Relaxed point defects in Ti2WPd (P4/mmm)

Each is one defect in a periodic cell, named by the atoms that it adds and removes. Nearby atoms may have rearranged, and its site needn't be the most stable one. Unless it was free, the lattice is the bulk crystal's, which may come from another functional.

One interstitial Cu atom (CuPd16Ti32W16), relaxed in r2SCAN with the lattice free:
65
Lattice="-6.3712 -6.3862 -6.2896 -6.3712 -6.3862 6.2896 -6.3712 6.3862 6.2896" pbc="T T T"
Ti -6.369 -6.379 -4.779
Pd -8.527 -4.801 -3.258
Cu -6.369 -4.801 -2.533
Ti -9.597 -6.428 -1.505
Ti -9.597 -3.173 -1.505
Ti -6.369 -2.845 -1.433
W -7.931 -4.801 -0.08
W -4.806 -4.801 -0.08
W -11.152 -8.002 0.004
W -11.144 -4.801 0.003
W -11.152 -1.599 0.004
W -7.981 -1.571 0.014
W -4.756 -1.571 0.014
Ti -12.74 -9.609 1.51
Ti -12.74 -6.391 1.512
Ti -9.536 -6.375 1.486
Ti -6.369 -6.381 1.484
Ti -12.74 -3.211 1.511
Ti -9.536 -3.227 1.486
Ti -6.369 -3.22 1.484
Ti -9.498 -0.051 1.465
Ti -3.239 -0.051 1.465
Ti -6.369 -0.001 1.519
Pd -10.582 1.585 3.032
Pd -14.384 -7.928 3.124
Pd -11.096 -7.928 3.124
Pd -14.361 -4.801 3.123
Pd -11.119 -4.801 3.123
Pd -7.938 -4.801 3.111
Pd -4.799 -4.801 3.111
Pd -14.384 -1.674 3.124
Pd -11.096 -1.674 3.124
Pd -7.938 -1.641 3.137
Pd -4.799 -1.641 3.137
Pd -7.833 1.585 3.143
Pd -4.905 1.585 3.143
Ti -15.947 -6.376 4.76
Ti -9.533 -6.376 4.76
Ti -12.74 -6.324 4.77
Ti -12.74 -3.278 4.77
Ti -15.947 -3.225 4.76
Ti -9.533 -3.225 4.76
Ti -6.369 -3.21 4.781
Ti -9.512 -0.042 4.785
Ti -6.369 -0.032 4.799
Ti -9.512 3.213 4.785
Ti -6.369 3.202 4.799
Ti -12.74 -0.371 4.856
W -17.513 -4.801 6.27
W -14.329 -4.801 6.27
W -11.151 -4.801 6.27
W -7.967 -4.801 6.27
W -14.352 -1.644 6.304
W -11.128 -1.644 6.304
W -7.957 -1.616 6.293
W -7.965 1.585 6.293
W -7.957 4.787 6.293
Ti -15.869 -3.164 7.755
Ti -12.74 -3.214 7.809
Ti -9.611 -3.164 7.755
Ti -9.573 0.011 7.775
Ti -9.573 3.159 7.775
Pd -14.31 -1.574 9.427
Pd -11.17 -1.574 9.427
Ti -12.74 -0.006 11.071
